Relaxed structures from a DFT study of MoO(OH) adsorbed on Si-terminated Mo3Si(110)

They can include metastable forms and reference structures, such as a clean host or a free molecule. Learned potentials proposed many of the starting structures, and made any amorphous part.

A slab (HMo49O2Si24), relaxed in rev-vdW-DF2 with the first 32 atoms held:
76
Lattice="11.9807 0 0 -3.9936 11.2955 0 0 0 22.5" pbc="T T F"
Si 5.99 0 6
Si 9.984 1.412 6
Si 1.997 2.824 6
Si 5.99 4.236 6
Si -1.997 5.648 6
Si 1.997 7.06 6
Si 5.99 8.472 6
Si -1.997 9.884 6
Mo 0.499 0.706 6.865
Mo 3.494 0.706 6.865
Mo -0.499 3.53 6.865
Mo 8.486 3.53 6.865
Mo 4.493 6.354 6.865
Mo 7.488 6.354 6.865
Mo 0.499 9.178 6.865
Mo 3.494 9.178 6.865
Mo 7.987 0.706 7.729
Mo 5.99 2.118 7.729
Mo 3.994 3.53 7.729
Mo 1.997 4.942 7.729
Mo 0 6.354 7.729
Mo -1.997 7.766 7.729
Mo 7.987 9.178 7.729
Mo 5.99 10.589 7.729
Mo 1.498 2.118 8.594
Mo 10.483 2.118 8.594
Mo 6.489 4.942 8.594
Mo 9.485 4.942 8.594
Mo 2.496 7.766 8.594
Mo 5.491 7.766 8.594
Mo -1.498 10.589 8.594
Mo 1.498 10.589 8.594
Si -0.003 0.012 9.447
Si 3.991 1.41 9.447
Si 7.996 2.823 9.422
Si -0.011 4.219 9.44
Si 3.993 5.654 9.43
Si 7.971 7.042 9.435
Si 0.015 8.477 9.444
Si 3.985 9.869 9.441
Mo 9.427 0.615 10.315
Mo 6.551 0.783 10.323
Mo 2.551 3.618 10.328
Mo 1.427 6.266 10.315
Mo -1.468 6.433 10.337
Mo -2.523 9.134 10.253
Mo 5.44 3.459 10.361
Mo 6.553 9.221 10.354
Mo 7.986 4.904 11.095
Mo 5.947 6.345 11.125
Mo 2.003 0.716 11.17
Mo 0.006 2.118 11.168
Mo 9.976 3.518 11.163
Mo 3.982 7.757 11.159
Mo 1.989 9.181 11.164
Mo 0.004 10.599 11.17
Mo 8.437 7.638 12.05
Mo 4.454 2.063 12.121
Mo 7.541 2.165 12.091
Mo 0.422 4.89 12.116
Mo 3.533 5.009 12.108
Mo -0.494 7.795 12.104
Mo 4.451 10.508 12.114
Mo 7.52 10.603 12.098
Si 6.041 0.061 12.699
Si 9.941 1.326 12.688
Si 2.036 2.9 12.7
Si 1.935 6.994 12.686
Si -2.06 9.79 12.683
Si 5.999 4.214 12.77
Si -1.998 5.657 12.819
Si 5.95 8.527 12.862
Mo 7.272 6.276 13.648
O 6.077 7.599 14.307
O 9.068 5.289 14.367
H 9.013 4.324 14.526

A slab (HMo49O2Si24), relaxed in rev-vdW-DF2 with the first 32 atoms held:
76
Lattice="11.9807 0 0 -3.9936 11.2955 0 0 0 22.5" pbc="T T F"
Si 5.99 0 6
Si 9.984 1.412 6
Si 1.997 2.824 6
Si 5.99 4.236 6
Si -1.997 5.648 6
Si 1.997 7.06 6
Si 5.99 8.472 6
Si -1.997 9.884 6
Mo 0.499 0.706 6.865
Mo 3.494 0.706 6.865
Mo -0.499 3.53 6.865
Mo 8.486 3.53 6.865
Mo 4.493 6.354 6.865
Mo 7.488 6.354 6.865
Mo 0.499 9.178 6.865
Mo 3.494 9.178 6.865
Mo 7.987 0.706 7.729
Mo 5.99 2.118 7.729
Mo 3.994 3.53 7.729
Mo 1.997 4.942 7.729
Mo 0 6.354 7.729
Mo -1.997 7.766 7.729
Mo 7.987 9.178 7.729
Mo 5.99 10.589 7.729
Mo 1.498 2.118 8.594
Mo 10.483 2.118 8.594
Mo 6.489 4.942 8.594
Mo 9.485 4.942 8.594
Mo 2.496 7.766 8.594
Mo 5.491 7.766 8.594
Mo -1.498 10.589 8.594
Mo 1.498 10.589 8.594
Si 0.007 0.016 9.439
Si 3.992 1.408 9.446
Si 7.995 2.823 9.425
Si -0.009 4.223 9.437
Si 3.996 5.661 9.43
Si 7.973 7.046 9.442
Si 0.01 8.475 9.446
Si 3.983 9.864 9.441
Mo 9.424 0.614 10.313
Mo 6.554 0.783 10.322
Mo 2.551 3.617 10.319
Mo 1.428 6.27 10.316
Mo -1.474 6.428 10.344
Mo -2.531 9.118 10.272
Mo 6.562 9.248 10.325
Mo 5.445 3.458 10.357
Mo 9.98 3.521 11.146
Mo 7.996 4.908 11.111
Mo 5.965 6.339 11.127
Mo 2.004 0.712 11.168
Mo 0.007 2.117 11.161
Mo 3.981 7.754 11.17
Mo 1.99 9.18 11.168
Mo 0.005 10.595 11.171
Mo 4.451 2.056 12.11
Mo 7.54 2.17 12.096
Mo 0.429 4.875 12.106
Mo 3.525 5.008 12.093
Mo 8.381 7.657 12.087
Mo -0.497 7.795 12.105
Mo 4.457 10.519 12.115
Mo 7.543 10.656 12.089
Si 6.043 0.063 12.698
Si 9.945 1.345 12.683
Si 2.037 2.894 12.694
Si 1.928 6.991 12.69
Si 6.033 8.523 12.693
Si -2.06 9.787 12.682
Si 5.969 4.201 12.768
Si -1.957 5.651 12.842
Mo 7.478 5.934 13.795
O 9.157 5.299 14.314
O 6.315 6.591 15.143
H 5.344 6.601 15.186

A slab (HMo49O2Si24), relaxed in rev-vdW-DF2 with the first 32 atoms held:
76
Lattice="11.9807 0 0 -3.9936 11.2955 0 0 0 22.5" pbc="T T F"
Si 5.99 0 6
Si 9.984 1.412 6
Si 1.997 2.824 6
Si 5.99 4.236 6
Si -1.997 5.648 6
Si 1.997 7.06 6
Si 5.99 8.472 6
Si -1.997 9.884 6
Mo 0.499 0.706 6.865
Mo 3.494 0.706 6.865
Mo -0.499 3.53 6.865
Mo 8.486 3.53 6.865
Mo 4.493 6.354 6.865
Mo 7.488 6.354 6.865
Mo 0.499 9.178 6.865
Mo 3.494 9.178 6.865
Mo 7.987 0.706 7.729
Mo 5.99 2.118 7.729
Mo 3.994 3.53 7.729
Mo 1.997 4.942 7.729
Mo 0 6.354 7.729
Mo -1.997 7.766 7.729
Mo 7.987 9.178 7.729
Mo 5.99 10.589 7.729
Mo 1.498 2.118 8.594
Mo 10.483 2.118 8.594
Mo 6.489 4.942 8.594
Mo 9.485 4.942 8.594
Mo 2.496 7.766 8.594
Mo 5.491 7.766 8.594
Mo -1.498 10.589 8.594
Mo 1.498 10.589 8.594
Si 0.005 0.018 9.441
Si 3.986 1.395 9.439
Si 7.982 2.829 9.446
Si -0.004 4.221 9.427
Si 4.004 5.655 9.437
Si 7.983 7.041 9.433
Si 0.001 8.476 9.447
Si 3.987 9.877 9.44
Mo 9.408 0.653 10.339
Mo 6.541 0.784 10.323
Mo 5.454 3.432 10.312
Mo 2.555 3.613 10.319
Mo 1.442 6.269 10.313
Mo -2.552 9.092 10.31
Mo 6.551 9.254 10.301
Mo -1.444 6.412 10.357
Mo 9.982 3.526 11.109
Mo 1.998 0.699 11.16
Mo 0.016 2.13 11.155
Mo 7.973 4.942 11.15
Mo 5.989 6.361 11.151
Mo 3.986 7.762 11.156
Mo 1.992 9.181 11.166
Mo 0.004 10.588 11.17
Mo 4.447 2.048 12.096
Mo 0.459 4.882 12.099
Mo 3.522 5.019 12.103
Mo 8.448 7.697 12.091
Mo -0.449 7.841 12.093
Mo 4.43 10.496 12.071
Mo 7.544 10.611 12.093
Mo 7.562 2.284 12.222
Si 6.062 0.101 12.708
Si 10.023 1.265 12.699
Si 2.047 2.884 12.695
Si 5.877 4.209 12.667
Si 1.944 7 12.695
Si 6.038 8.528 12.678
Si -2.037 9.813 12.692
Si -1.978 5.698 12.774
Mo 9.75 3.412 13.88
O 8.048 2.986 14.218
H 0.06 3.051 15.017
O -0.883 3.239 15.188

A slab (HMo49O2Si24), relaxed in rev-vdW-DF2 with the first 32 atoms held:
76
Lattice="11.9807 0 0 -3.9936 11.2955 0 0 0 22.5" pbc="T T F"
Si 5.99 0 6
Si 9.984 1.412 6
Si 1.997 2.824 6
Si 5.99 4.236 6
Si -1.997 5.648 6
Si 1.997 7.06 6
Si 5.99 8.472 6
Si -1.997 9.884 6
Mo 0.499 0.706 6.865
Mo 3.494 0.706 6.865
Mo -0.499 3.53 6.865
Mo 8.486 3.53 6.865
Mo 4.493 6.354 6.865
Mo 7.488 6.354 6.865
Mo 0.499 9.178 6.865
Mo 3.494 9.178 6.865
Mo 7.987 0.706 7.729
Mo 5.99 2.118 7.729
Mo 3.994 3.53 7.729
Mo 1.997 4.942 7.729
Mo 0 6.354 7.729
Mo -1.997 7.766 7.729
Mo 7.987 9.178 7.729
Mo 5.99 10.589 7.729
Mo 1.498 2.118 8.594
Mo 10.483 2.118 8.594
Mo 6.489 4.942 8.594
Mo 9.485 4.942 8.594
Mo 2.496 7.766 8.594
Mo 5.491 7.766 8.594
Mo -1.498 10.589 8.594
Mo 1.498 10.589 8.594
Si 0.007 0.015 9.432
Si 3.983 1.412 9.436
Si 7.999 2.829 9.44
Si 0.002 4.227 9.42
Si 4.012 5.662 9.446
Si 7.978 7.059 9.43
Si 0.001 8.472 9.441
Si 3.997 9.869 9.445
Mo 6.534 0.745 10.282
Mo 2.566 3.627 10.315
Mo 1.454 6.264 10.319
Mo -2.562 9.103 10.318
Mo 6.545 9.266 10.315
Mo 9.423 0.656 10.359
Mo 5.47 3.45 10.355
Mo -1.433 6.428 10.354
Mo 0.025 2.13 11.135
Mo 10.006 3.545 11.107
Mo 8.006 4.983 11.099
Mo 1.998 0.699 11.154
Mo 6.001 6.365 11.18
Mo 3.99 7.759 11.169
Mo 1.988 9.167 11.162
Mo -0.014 10.569 11.157
Mo 4.424 2.02 12.045
Mo 7.528 2.211 12.073
Mo 0.465 4.875 12.095
Mo 3.551 4.987 12.14
Mo 8.433 7.723 12.094
Mo -0.452 7.842 12.1
Mo 4.422 10.536 12.088
Mo 7.515 10.692 12.1
Si 6.024 0.071 12.691
Si 2.044 2.887 12.687
Si 1.954 6.987 12.7
Si 6.027 8.566 12.691
Si -2.064 9.826 12.695
Si 9.951 1.444 12.769
Si 5.941 4.232 12.766
Si -1.98 5.707 12.762
O 7.135 3.523 13.827
Mo 9.134 3.61 13.769
O 10.029 3.403 15.42
H 10.732 2.812 15.733
